Relaxed point defects in TiZnN2 (P21)

Each is one defect in a periodic cell, named by the atoms that it adds and removes. Nearby atoms may have rearranged, and its site needn't be the most stable one. Unless it was free, the lattice is the bulk crystal's, which may come from another functional.

One N vacancy (N63Ti32Zn32, charge +3), loosely relaxed in r2SCAN+rVV10:
127
Lattice="3.5526 0 -11.3477 6.4424 -10.4321 -0.0008 -6.4424 -10.4321 0.0008" pbc="T T T"
N 3.44 -18.902 -10.454
N 3.458 -8.452 -10.537
Ti 3.538 -15.687 -10.388
Zn 0.257 -15.549 -10.41
N 3.454 -13.717 -10.438
N 6.781 -13.54 -10.373
Ti -2.919 -10.451 -10.391
Ti 3.549 -10.467 -10.391
Zn 0.251 -10.388 -10.384
Zn 6.701 -10.342 -10.422
N 0.363 -8.37 -10.352
N 6.775 -8.33 -10.372
Ti 3.531 -5.241 -10.372
Zn 0.26 -5.099 -10.409
N 3.447 -3.281 -10.444
N 0.334 -13.543 -10.339
Ti 1.844 -18.282 -9.474
N 5.044 -16.176 -9.497
Ti 1.859 -13.074 -9.467
N -1.429 -10.941 -9.485
N 5.031 -10.942 -9.495
Ti 1.877 -7.845 -9.469
N 5.025 -5.725 -9.49
Ti 1.849 -2.634 -9.473
N 1.946 -16.31 -9.409
Zn -1.328 -12.954 -9.385
Zn 5.135 -12.963 -9.392
N 1.968 -11.093 -9.418
N 8.382 -11.093 -9.415
Zn -1.337 -7.747 -9.379
Zn 5.17 -7.72 -9.38
N 1.944 -5.896 -9.411
N 1.731 -18.933 -7.627
Ti 1.827 -15.671 -7.557
Zn 5.037 -15.572 -7.584
N 1.752 -13.716 -7.621
Ti 1.847 -10.468 -7.562
Ti 8.261 -10.462 -7.56
Zn -1.416 -10.362 -7.578
Zn 5.034 -10.356 -7.578
N 1.773 -8.501 -7.647
Ti 1.822 -5.241 -7.551
Zn 5.031 -5.128 -7.579
N 1.739 -3.288 -7.625
N -1.38 -13.564 -7.486
N 5.066 -13.575 -7.498
N -1.372 -8.353 -7.484
N 5.056 -8.354 -7.505
N 0.276 -16.318 -6.696
N 0.289 -11.089 -6.702
N 6.718 -11.097 -6.683
Ti 0.189 -7.837 -6.661
N 0.279 -5.902 -6.675
Zn 3.381 -18.231 -6.641
N 3.358 -16.197 -6.552
Ti 0.164 -13.032 -6.641
Zn 3.425 -13.017 -6.588
Ti 6.597 -13.037 -6.633
N -3.092 -10.972 -6.562
N 3.365 -10.981 -6.564
Zn 3.427 -7.785 -6.58
Ti 6.591 -7.822 -6.633
N 3.354 -5.754 -6.571
Zn 3.408 -2.581 -6.597
Zn 0.145 -15.622 -4.786
N 0.231 -13.586 -4.781
Zn 0.178 -10.434 -4.785
Zn 6.578 -10.408 -4.767
N 0.221 -8.387 -4.779
N 6.635 -8.363 -4.766
Zn 0.152 -5.18 -4.758
N 0.202 -3.162 -4.771
Ti 3.399 -15.634 -4.712
N 3.296 -13.714 -4.658
Ti -3.054 -10.448 -4.713
Ti 3.409 -10.427 -4.712
N -3.188 -8.506 -4.668
N 3.269 -8.479 -4.652
Ti 3.403 -5.203 -4.719
N 3.267 -3.264 -4.664
Zn -1.498 -7.688 -4.186
N -1.479 -10.96 -3.886
Ti 1.71 -18.278 -3.787
N -1.497 -16.145 -3.849
Ti 1.749 -13.063 -3.789
Zn -1.459 -13.015 -3.835
Zn 4.982 -12.96 -3.76
N 4.939 -10.963 -3.847
Ti 1.739 -7.835 -3.784
Zn 4.957 -7.72 -3.769
N -1.49 -5.792 -3.818
Ti 1.721 -2.638 -3.779
N 1.817 -16.321 -3.732
N -4.634 -11.107 -3.71
N 1.823 -11.098 -3.713
N 1.819 -5.897 -3.722
Zn -1.565 -15.518 -1.958
Zn -1.591 -10.909 -1.964
Zn 4.867 -10.35 -1.955
N 1.57 -18.91 -1.924
Ti 1.706 -15.672 -1.894
N 1.626 -13.719 -1.938
N 4.979 -13.585 -1.857
N -1.471 -13.463 -1.856
Ti -4.749 -10.457 -1.872
Ti 1.715 -10.46 -1.871
N 1.516 -8.453 -1.894
N 4.913 -8.333 -1.872
Ti 1.716 -5.249 -1.88
Zn -1.574 -5.137 -1.95
N 1.605 -3.285 -1.921
Ti -0.046 -18.268 -0.967
N -3.236 -10.92 -0.955
N 3.21 -10.939 -0.984
N -3.198 -5.755 -0.984
N 3.228 -5.692 -0.988
N 0.114 -16.289 -0.925
Ti 0.055 -13.089 -0.933
Zn -3.188 -12.991 -0.884
Zn 3.327 -12.951 -0.925
N 0.116 -11.096 -0.907
Ti 0.021 -7.822 -0.95
Zn 3.308 -7.697 -0.896
N 0.116 -5.96 -0.894
Ti 0.02 -2.627 -0.945
N 0.104 -0.657 -0.91
Zn -3.511 -7.641 -0.733

One N vacancy (N63Ti32Zn32, charge +2, atomic moments summing to 0.6 μB), relaxed in r2SCAN+rVV10:
127
Lattice="3.5526 0 -11.3477 6.4424 -10.4321 -0.0008 -6.4424 -10.4321 0.0008" pbc="T T T"
N 3.44 -8.472 -10.5
N 3.436 -18.908 -10.449
Ti 3.534 -15.682 -10.389
Zn 0.253 -15.555 -10.414
N 3.446 -13.711 -10.44
N 0.33 -13.545 -10.351
N 6.777 -13.543 -10.37
Ti -2.921 -10.454 -10.392
Ti 3.537 -10.467 -10.392
Zn 0.239 -10.369 -10.395
Zn 6.695 -10.341 -10.422
N 0.331 -8.355 -10.351
N 6.771 -8.328 -10.369
Ti 3.531 -5.243 -10.382
Zn 0.254 -5.11 -10.414
N 3.442 -3.278 -10.444
Ti 1.839 -18.284 -9.471
N 5.035 -16.167 -9.493
Ti 1.849 -13.072 -9.471
N -1.432 -10.944 -9.485
N 5.026 -10.942 -9.494
Ti 1.854 -7.851 -9.478
N 5.024 -5.727 -9.49
Ti 1.845 -2.634 -9.474
N 1.942 -16.312 -9.41
Zn -1.328 -12.956 -9.39
Zn 5.128 -12.959 -9.395
N 1.95 -11.093 -9.419
N 8.38 -11.092 -9.412
Zn -1.339 -7.741 -9.382
Zn 5.14 -7.731 -9.39
N 1.941 -5.893 -9.415
N 1.739 -18.931 -7.619
Ti 1.824 -15.673 -7.559
Zn 5.032 -15.569 -7.583
N 1.747 -13.717 -7.624
Ti 1.835 -10.463 -7.564
Ti 8.261 -10.458 -7.559
Zn -1.418 -10.357 -7.579
Zn 5.031 -10.355 -7.581
N 1.757 -8.5 -7.642
Ti 1.821 -5.244 -7.558
Zn 5.03 -5.132 -7.581
N 1.739 -3.288 -7.626
N -1.382 -13.566 -7.489
N 5.063 -13.571 -7.498
N -1.38 -8.353 -7.486
N 5.058 -8.354 -7.502
N 0.275 -16.317 -6.693
N 0.281 -11.093 -6.699
N 6.718 -11.097 -6.684
Ti 0.173 -7.828 -6.655
N 0.276 -5.892 -6.681
Zn 3.399 -18.23 -6.607
N 3.354 -16.195 -6.558
Ti 0.161 -13.034 -6.642
Zn 3.42 -13.014 -6.59
Ti 6.598 -13.037 -6.635
N -3.093 -10.972 -6.561
N 3.358 -10.977 -6.569
Zn 3.421 -7.791 -6.587
Ti 6.593 -7.821 -6.635
N 3.352 -5.758 -6.574
Zn 3.408 -2.581 -6.595
Zn 0.147 -15.625 -4.779
N 0.225 -13.587 -4.783
Zn 0.169 -10.422 -4.785
Zn 6.582 -10.409 -4.765
N 0.212 -8.382 -4.783
N 6.644 -8.366 -4.769
Zn 0.15 -5.184 -4.762
N 0.203 -3.159 -4.774
Ti 3.4 -15.638 -4.714
N 3.291 -13.711 -4.662
Ti -3.049 -10.439 -4.712
Ti 3.408 -10.429 -4.715
N 3.274 -8.483 -4.658
Ti 3.402 -5.211 -4.72
N 3.272 -3.27 -4.665
N -3.167 -8.498 -4.648
Zn -1.478 -7.714 -4.012
N -1.499 -16.158 -3.853
N -1.482 -10.963 -3.879
Ti 1.719 -18.276 -3.786
Ti 1.745 -13.063 -3.791
Zn -1.461 -13.008 -3.82
Zn 4.977 -12.964 -3.761
N 4.94 -10.964 -3.85
Ti 1.736 -7.842 -3.79
Zn 4.963 -7.733 -3.768
N -1.494 -5.775 -3.833
Ti 1.726 -2.636 -3.786
N 1.816 -16.322 -3.729
N -4.628 -11.106 -3.714
N 1.819 -11.101 -3.721
N 1.817 -5.897 -3.722
Zn -1.561 -15.538 -1.957
Zn -1.581 -10.771 -1.959
Zn 4.871 -10.351 -1.953
N 1.592 -18.914 -1.929
Ti 1.707 -15.672 -1.886
N 1.624 -13.713 -1.939
N 4.976 -13.584 -1.859
N -1.47 -13.494 -1.861
Ti -4.747 -10.458 -1.873
Ti 1.715 -10.464 -1.875
N 1.558 -8.47 -1.918
N 4.939 -8.335 -1.866
Zn -1.568 -5.156 -1.947
Ti 1.718 -5.245 -1.878
N 1.608 -3.277 -1.929
Ti -0.019 -18.273 -0.958
N -3.232 -10.924 -0.961
N 3.216 -10.94 -0.984
N -3.21 -5.748 -0.983
N 3.23 -5.701 -0.988
Ti 0.019 -2.634 -0.95
N 0.114 -16.296 -0.918
Ti 0.045 -13.088 -0.942
Zn -3.171 -12.982 -0.901
Zn 3.325 -12.952 -0.925
N 0.113 -11.098 -0.91
Ti 0.044 -7.826 -0.944
Zn 3.308 -7.709 -0.908
N 0.117 -5.926 -0.903
N 0.108 -0.661 -0.91
Zn -3.384 -7.679 -0.8

One Zn vacancy (N64Ti32Zn31, charge -2), loosely relaxed in r2SCAN+rVV10:
127
Lattice="3.5526 0 -11.3477 6.4424 -10.4321 -0.0008 -6.4424 -10.4321 0.0008" pbc="T T T"
N 3.438 -18.92 -10.444
Ti 3.521 -15.678 -10.394
Zn 0.25 -15.557 -10.423
N 3.439 -13.711 -10.437
N 6.776 -13.552 -10.366
N 0.339 -13.546 -10.365
Ti -2.923 -10.463 -10.404
Ti 3.54 -10.455 -10.406
Zn 0.248 -10.347 -10.418
Zn 6.688 -10.344 -10.422
N 3.447 -8.48 -10.444
N 0.327 -8.332 -10.359
N 6.776 -8.329 -10.362
Ti 3.533 -5.244 -10.398
Zn 0.245 -5.13 -10.425
N 3.444 -3.274 -10.447
Ti 1.845 -18.294 -9.469
N 5.021 -16.163 -9.495
Ti 1.847 -13.06 -9.466
N -1.432 -10.94 -9.505
N 5.028 -10.948 -9.484
Ti 1.846 -7.853 -9.476
N 5.027 -5.732 -9.492
Ti 1.847 -2.642 -9.476
N 1.939 -16.325 -9.414
Zn 5.122 -12.956 -9.397
Zn -1.315 -12.947 -9.391
N 1.964 -11.094 -9.444
N 8.379 -11.105 -9.418
Zn -1.323 -7.747 -9.384
Zn 5.122 -7.743 -9.396
N 1.945 -5.878 -9.424
N 1.739 -18.935 -7.619
Ti 1.823 -15.684 -7.559
Zn 5.028 -15.572 -7.584
N 1.755 -13.744 -7.628
Ti 1.818 -10.459 -7.57
Ti 8.267 -10.468 -7.561
Zn 5.014 -10.363 -7.572
Zn -1.405 -10.35 -7.562
N 1.744 -8.488 -7.636
Ti 1.824 -5.244 -7.566
Zn 5.029 -5.137 -7.58
N 1.742 -3.287 -7.63
N -1.38 -13.582 -7.506
N 5.064 -13.572 -7.496
N 5.059 -8.356 -7.498
N -1.402 -8.349 -7.489
N 0.282 -11.151 -6.862
N 0.273 -16.321 -6.68
N 6.714 -11.109 -6.687
N 0.279 -5.868 -6.706
Zn 3.411 -18.232 -6.565
N 3.354 -16.193 -6.573
Ti 0.163 -13.015 -6.644
Zn 3.414 -13.019 -6.578
Ti 6.603 -13.047 -6.629
N -3.096 -10.991 -6.599
N 3.351 -10.998 -6.571
Ti 0.156 -7.834 -6.62
Zn 3.406 -7.809 -6.584
Ti 6.596 -7.826 -6.631
N 3.352 -5.767 -6.575
Zn 3.428 -2.578 -6.59
Zn 0.129 -15.586 -4.763
N 0.208 -13.567 -4.78
Zn 6.584 -10.414 -4.761
N 6.635 -8.372 -4.781
N 0.2 -8.227 -4.786
Zn 0.143 -5.223 -4.763
N 0.211 -3.162 -4.773
Ti 3.393 -15.656 -4.706
N 3.287 -13.724 -4.662
Ti -3.027 -10.415 -4.709
Ti 3.377 -10.44 -4.712
N 3.277 -8.496 -4.674
Ti 3.397 -5.211 -4.717
N 3.287 -3.279 -4.673
N -3.183 -8.446 -4.639
N -1.506 -16.183 -3.854
N 4.94 -10.961 -3.86
Ti 1.716 -18.273 -3.779
Ti 1.737 -13.049 -3.785
Zn 4.968 -12.963 -3.772
Zn -1.438 -12.9 -3.79
N -1.619 -10.959 -3.8
Ti 1.709 -7.87 -3.806
Zn -1.46 -7.788 -3.766
Zn 4.953 -7.756 -3.774
N -1.513 -5.746 -3.844
Ti 1.746 -2.632 -3.791
N 1.794 -16.315 -3.717
N 1.917 -11.157 -3.66
N -4.653 -11.114 -3.727
N 1.827 -5.881 -3.718
Zn -1.574 -15.565 -1.959
Zn -1.558 -10.35 -1.956
Zn 4.862 -10.361 -1.962
N 1.604 -18.92 -1.926
Ti 1.703 -15.672 -1.872
N 1.614 -13.709 -1.923
N -1.465 -13.559 -1.871
N 4.973 -13.557 -1.858
Ti -4.732 -10.468 -1.882
Ti 1.71 -10.473 -1.895
N 1.601 -8.493 -1.932
N 4.968 -8.34 -1.86
Ti 1.716 -5.244 -1.879
Zn -1.572 -5.139 -1.95
N 1.621 -3.273 -1.934
N -1.478 -8.335 -1.84
Ti 0.017 -18.284 -0.953
Ti 0.022 -13.072 -0.955
N -3.231 -10.939 -0.972
N 3.226 -10.929 -0.965
Ti 0.026 -7.85 -0.958
N -3.227 -5.727 -0.981
N 3.224 -5.731 -0.979
Ti 0.03 -2.638 -0.959
N 0.106 -16.312 -0.904
Zn -3.118 -12.944 -0.928
Zn 3.31 -12.937 -0.927
N 0.111 -11.109 -0.904
Zn -3.14 -7.74 -0.92
Zn 3.295 -7.749 -0.931
N 0.116 -5.873 -0.908
N 0.109 -0.669 -0.914

One Zn vacancy (N64Ti32Zn31, charge -1, atomic moments summing to 0.7 μB), relaxed in r2SCAN+rVV10:
127
Lattice="3.5526 0 -11.3477 6.4424 -10.4321 -0.0008 -6.4424 -10.4321 0.0008" pbc="T T T"
N 3.444 -3.27 -10.45
N 3.44 -18.925 -10.449
Ti 3.526 -15.68 -10.394
Zn 0.251 -15.559 -10.421
N 3.441 -13.71 -10.437
N 6.777 -13.552 -10.365
N 0.338 -13.546 -10.365
Ti -2.917 -10.464 -10.408
Ti 3.546 -10.451 -10.393
Zn 0.256 -10.347 -10.419
Zn 6.69 -10.34 -10.419
N 3.447 -8.477 -10.444
N 0.331 -8.337 -10.365
N 6.775 -8.328 -10.361
Ti 3.534 -5.242 -10.396
Zn 0.247 -5.13 -10.424
Ti 1.846 -18.295 -9.473
N 5.023 -16.165 -9.495
Ti 1.847 -13.059 -9.466
N -1.424 -10.942 -9.513
N 5.034 -10.948 -9.479
Ti 1.844 -7.853 -9.472
N 5.028 -5.729 -9.49
Ti 1.847 -2.645 -9.477
N 1.943 -16.327 -9.415
Zn -1.315 -12.951 -9.394
Zn 5.124 -12.957 -9.397
N 1.963 -11.092 -9.44
N 8.386 -11.103 -9.414
Zn -1.319 -7.747 -9.391
Zn 5.122 -7.74 -9.395
N 1.945 -5.879 -9.42
N 1.734 -18.939 -7.62
Ti 1.822 -15.682 -7.563
Zn 5.028 -15.575 -7.585
N 1.753 -13.741 -7.629
Ti 1.811 -10.463 -7.563
Ti 8.259 -10.463 -7.572
Zn 5.008 -10.36 -7.572
Zn -1.397 -10.347 -7.578
N 1.741 -8.492 -7.632
Ti 1.822 -5.248 -7.563
Zn 5.026 -5.135 -7.58
N 1.741 -3.285 -7.626
N -1.386 -13.575 -7.506
N 5.06 -13.574 -7.497
N -1.4 -8.352 -7.497
N 5.055 -8.354 -7.495
N 0.272 -11.149 -6.841
N 0.272 -16.318 -6.684
N 6.717 -11.106 -6.696
N 0.277 -5.874 -6.701
Zn 3.411 -18.226 -6.589
N 3.351 -16.194 -6.572
Ti 0.162 -13.017 -6.648
Zn 3.413 -13.015 -6.58
Ti 6.597 -13.048 -6.636
N -3.089 -10.976 -6.579
N 3.348 -10.995 -6.567
Ti 0.152 -7.838 -6.619
Zn 3.401 -7.807 -6.58
Ti 6.591 -7.82 -6.635
N 3.351 -5.763 -6.569
Zn 3.422 -2.583 -6.595
Zn 0.133 -15.596 -4.767
N 0.209 -13.571 -4.779
Zn 6.562 -10.399 -4.785
N 6.637 -8.363 -4.777
N 0.185 -8.251 -4.779
Zn 0.138 -5.227 -4.764
N 0.206 -3.163 -4.777
Ti 3.39 -15.644 -4.712
N 3.283 -13.715 -4.661
Ti -3.088 -10.406 -4.747
Ti 3.374 -10.44 -4.709
N -3.179 -8.486 -4.664
N 3.271 -8.496 -4.67
Ti 3.398 -5.209 -4.715
N 3.29 -3.259 -4.668
N -1.507 -16.178 -3.855
N 4.944 -10.959 -3.861
Ti 1.716 -18.274 -3.784
Zn -1.415 -12.965 -3.782
Ti 1.74 -13.041 -3.78
Zn 4.965 -12.96 -3.772
N -4.634 -11.095 -3.761
Ti 1.701 -7.87 -3.802
Zn -1.467 -7.773 -3.769
Zn 4.947 -7.751 -3.773
N -1.522 -5.746 -3.847
Ti 1.732 -2.642 -3.799
N 1.799 -16.324 -3.722
N 1.908 -11.149 -3.651
N -1.619 -11.01 -3.726
N 1.824 -5.88 -3.722
Zn -1.569 -15.571 -1.954
Zn 4.865 -10.357 -1.964
Zn -1.573 -5.137 -1.952
N 1.61 -18.933 -1.939
Ti 1.705 -15.673 -1.873
N 1.614 -13.707 -1.922
N -1.466 -13.559 -1.862
N 4.973 -13.556 -1.861
Ti -4.732 -10.466 -1.888
Ti 1.723 -10.468 -1.881
Zn -1.534 -10.327 -1.894
N 1.602 -8.488 -1.927
N 4.97 -8.338 -1.861
Ti 1.718 -5.244 -1.88
N 1.621 -3.265 -1.944
N -1.478 -8.329 -1.848
Ti 0.02 -18.288 -0.957
N -3.216 -10.943 -0.99
N 3.238 -10.929 -0.959
Ti 0.029 -7.842 -0.955
N -3.226 -5.725 -0.982
N 3.225 -5.727 -0.98
Ti 0.028 -2.641 -0.962
N 0.111 -16.316 -0.907
Ti 0.028 -13.071 -0.946
Zn -3.121 -12.956 -0.922
Zn 3.313 -12.938 -0.925
N 0.12 -11.108 -0.895
Zn -3.139 -7.733 -0.919
Zn 3.298 -7.745 -0.929
N 0.116 -5.869 -0.909
N 0.124 -0.667 -0.924

One Ti vacancy (N64Ti31Zn32, charge -4), loosely relaxed in r2SCAN+rVV10:
127
Lattice="3.5526 0 -11.3477 6.4424 -10.4321 -0.0008 -6.4424 -10.4321 0.0008" pbc="T T T"
N 3.463 -18.918 -10.465
Zn 6.656 -10.343 -10.452
N 3.462 -3.228 -10.459
Ti 3.52 -15.711 -10.378
Zn 0.237 -15.591 -10.4
N 3.423 -13.73 -10.44
N 0.346 -13.568 -10.367
N 6.736 -13.546 -10.385
Ti 3.516 -10.464 -10.392
Ti -2.886 -10.45 -10.421
Zn 0.254 -10.328 -10.411
N 3.46 -8.521 -10.446
N 0.346 -8.342 -10.363
N 6.771 -8.344 -10.366
Ti 3.52 -5.221 -10.383
Zn 0.299 -5.127 -10.387
N 1.969 -5.931 -9.655
N 5.028 -16.159 -9.51
Ti 1.847 -13.085 -9.462
N -1.409 -10.967 -9.494
N 5.013 -10.953 -9.488
N 8.384 -11.038 -9.541
Ti 1.868 -7.787 -9.461
N 5.035 -5.749 -9.475
Ti 1.833 -2.586 -9.513
Ti 1.851 -18.373 -9.445
N 1.941 -16.388 -9.404
Zn -1.313 -12.973 -9.404
Zn 5.118 -12.975 -9.396
N 1.937 -11.121 -9.414
Zn -1.285 -7.736 -9.381
Zn 5.118 -7.739 -9.383
N 1.724 -2.682 -7.651
N 1.724 -19.076 -7.633
Ti 1.82 -15.715 -7.564
Zn 5.11 -15.577 -7.578
N 1.733 -13.743 -7.623
Ti 8.25 -10.715 -7.566
Ti 1.818 -10.431 -7.567
Zn 4.991 -10.357 -7.575
Zn -1.409 -10.341 -7.587
N 1.787 -8.511 -7.621
Zn 4.964 -5.179 -7.572
N -1.364 -13.579 -7.506
N 5.036 -13.57 -7.512
N -1.4 -8.374 -7.519
N 5.051 -8.376 -7.489
N 0.305 -16.388 -6.696
N 0.274 -11.107 -6.69
Zn 3.401 -18.267 -6.626
N 3.331 -16.217 -6.57
Ti 0.158 -13.042 -6.642
Zn 3.405 -13.027 -6.598
Ti 6.577 -13.002 -6.626
N 6.637 -11.055 -6.601
N 3.329 -10.991 -6.565
Ti 6.614 -7.898 -6.647
Ti 0.157 -7.743 -6.635
Zn 3.38 -7.685 -6.614
N 0.127 -5.959 -6.61
Zn 3.411 -2.662 -6.595
N -3.061 -10.958 -6.542
N 3.524 -5.765 -6.424
Zn 0.113 -15.667 -4.8
N 0.2 -13.606 -4.786
Zn 0.131 -10.393 -4.784
N 6.647 -8.366 -4.752
Zn 0.162 -5.214 -4.823
N 0.213 -3.154 -4.757
Ti 3.407 -15.658 -4.723
N 3.273 -13.711 -4.664
Ti -3.037 -10.433 -4.709
Ti 3.381 -10.433 -4.712
Zn 6.557 -10.387 -4.714
N -3.151 -8.491 -4.66
N 0.214 -8.388 -4.743
Ti 3.407 -5.221 -4.735
N 3.281 -3.226 -4.662
N 3.281 -8.522 -4.639
Ti 1.744 -18.282 -3.792
N -1.466 -16.172 -3.791
Ti 1.721 -13.081 -3.797
Zn -1.474 -12.976 -3.768
Zn 4.977 -12.986 -3.769
N -1.495 -10.966 -3.837
N 4.91 -10.981 -3.834
Ti 1.728 -7.849 -3.78
Zn -1.447 -7.73 -3.769
Zn 4.952 -7.72 -3.771
N -1.513 -5.728 -3.827
Ti 1.74 -2.626 -3.794
N 1.819 -16.329 -3.737
N -4.634 -11.09 -3.718
N 1.793 -11.128 -3.727
N 1.789 -5.912 -3.697
N 1.621 -18.915 -1.937
Ti 1.691 -15.689 -1.887
Zn -1.575 -15.571 -1.933
N 1.6 -13.714 -1.947
N 4.97 -13.554 -1.852
Ti -4.723 -10.452 -1.879
Ti 1.68 -10.465 -1.885
Zn 4.856 -10.352 -1.949
Zn -1.565 -10.34 -1.943
N 1.6 -8.5 -1.914
N 4.966 -8.35 -1.853
Ti 1.716 -5.24 -1.882
Zn -1.564 -5.141 -1.929
N 1.626 -3.262 -1.933
N -1.469 -13.55 -1.849
N -1.467 -8.329 -1.849
Ti 0.025 -18.286 -0.961
N 3.195 -16.146 -1.005
N 3.194 -10.951 -1.008
N -3.217 -10.944 -0.978
N 3.221 -5.729 -0.965
Ti 0.035 -2.629 -0.96
N 0.109 -16.324 -0.896
Ti 0.025 -13.087 -0.942
Zn -3.131 -12.955 -0.916
Zn 3.297 -12.97 -0.927
N 0.101 -11.12 -0.902
Ti 0.025 -7.827 -0.93
Zn -3.121 -7.717 -0.892
Zn 3.306 -7.734 -0.918
N 0.133 -5.864 -0.924
N 0.12 -0.654 -0.937

One Ti vacancy (N64Ti31Zn32, charge -3, atomic moments summing to 0.7 μB), relaxed in r2SCAN+rVV10:
127
Lattice="3.5526 0 -11.3477 6.4424 -10.4321 -0.0008 -6.4424 -10.4321 0.0008" pbc="T T T"
N 3.46 -18.914 -10.462
N 3.464 -3.234 -10.459
Ti 3.529 -15.714 -10.378
Zn 0.245 -15.59 -10.412
N 3.428 -13.736 -10.444
N 0.344 -13.57 -10.371
N 6.743 -13.551 -10.381
Ti 3.517 -10.474 -10.389
Ti -2.887 -10.447 -10.415
Zn 0.256 -10.333 -10.412
Zn 6.661 -10.347 -10.446
N 3.461 -8.528 -10.448
N 0.345 -8.344 -10.368
N 6.773 -8.345 -10.365
Ti 3.522 -5.225 -10.391
Zn 0.307 -5.132 -10.38
N 1.98 -5.934 -9.637
N 5.035 -16.163 -9.504
Ti 1.848 -13.094 -9.467
N -1.408 -10.961 -9.486
N 5.016 -10.96 -9.487
N 8.387 -11.039 -9.527
Ti 1.868 -7.796 -9.472
N 5.042 -5.756 -9.493
Ti 1.837 -2.589 -9.511
Ti 1.85 -18.363 -9.446
N 1.946 -16.377 -9.397
Zn -1.314 -12.966 -9.409
Zn 5.124 -12.981 -9.395
N 1.936 -11.131 -9.412
Zn -1.282 -7.742 -9.384
Zn 5.118 -7.745 -9.391
N 1.72 -19.056 -7.629
Ti 1.821 -15.709 -7.56
Zn 5.138 -15.587 -7.575
N 1.732 -13.744 -7.621
Ti 8.248 -10.696 -7.562
Ti 1.811 -10.447 -7.568
Zn 4.998 -10.373 -7.578
Zn -1.406 -10.326 -7.584
N 1.773 -8.524 -7.629
Zn 5.003 -5.16 -7.615
N 1.728 -2.689 -7.642
N -1.376 -13.582 -7.505
N 5.041 -13.578 -7.509
N 5.053 -8.382 -7.491
N -1.389 -8.349 -7.505
N 0.281 -16.372 -6.694
N 0.267 -11.115 -6.689
Zn 3.397 -18.26 -6.624
N 3.338 -16.206 -6.571
Ti 0.153 -13.047 -6.642
Zn 3.408 -13.032 -6.598
Ti 6.576 -13.003 -6.622
N 6.644 -11.055 -6.602
N 3.328 -10.994 -6.566
Ti 6.61 -7.889 -6.645
Zn 3.368 -7.793 -6.62
Ti 0.175 -7.742 -6.632
N 0.207 -5.932 -6.61
Zn 3.416 -2.613 -6.598
N -3.058 -10.943 -6.538
N 3.571 -5.853 -6.459
Zn 0.117 -15.64 -4.796
N 0.192 -13.6 -4.783
Zn 0.125 -10.393 -4.787
N 6.634 -8.351 -4.751
Zn 0.143 -5.205 -4.812
Ti 3.399 -15.653 -4.721
N 3.271 -13.709 -4.662
Ti -3.041 -10.414 -4.706
Ti 3.378 -10.441 -4.712
Zn 6.554 -10.378 -4.718
N -3.163 -8.474 -4.66
N 0.214 -8.38 -4.745
Ti 3.379 -5.204 -4.694
N 3.278 -3.257 -4.671
N 0.213 -3.149 -4.745
N 3.272 -8.519 -4.647
Ti 1.734 -18.271 -3.787
N -1.515 -16.17 -3.832
Ti 1.72 -13.078 -3.794
Zn -1.479 -12.962 -3.771
Zn 4.972 -12.976 -3.765
N -1.502 -10.959 -3.838
N 4.91 -10.972 -3.833
Ti 1.724 -7.853 -3.775
Zn -1.454 -7.731 -3.767
Zn 4.939 -7.742 -3.767
N -1.52 -5.729 -3.83
Ti 1.733 -2.621 -3.788
N 1.799 -16.317 -3.736
N -4.636 -11.089 -3.72
N 1.791 -11.126 -3.728
N 1.798 -5.9 -3.699
N 1.617 -18.911 -1.937
Ti 1.697 -15.682 -1.88
Zn -1.565 -15.574 -1.927
N 1.6 -13.708 -1.944
N -1.471 -13.561 -1.863
N 4.97 -13.551 -1.852
Ti 1.681 -10.471 -1.881
Ti -4.722 -10.449 -1.876
Zn 4.858 -10.352 -1.94
Zn -1.564 -10.342 -1.938
N 1.598 -8.503 -1.918
N -1.469 -8.331 -1.852
N 4.963 -8.344 -1.856
Ti 1.712 -5.236 -1.872
Zn -1.565 -5.136 -1.928
N 1.623 -3.261 -1.935
Ti 0.023 -18.284 -0.958
N 3.2 -16.147 -1.001
N 3.195 -10.951 -1.004
N -3.218 -10.946 -0.979
N 3.226 -5.733 -0.979
Ti 0.031 -2.623 -0.956
N 0.106 -16.321 -0.906
Ti 0.021 -13.089 -0.944
Zn -3.129 -12.955 -0.921
Zn 3.299 -12.969 -0.921
N 0.099 -11.124 -0.903
Ti 0.02 -7.834 -0.932
Zn -3.124 -7.719 -0.895
Zn 3.301 -7.741 -0.916
N 0.129 -5.87 -0.93
N 0.121 -0.649 -0.933
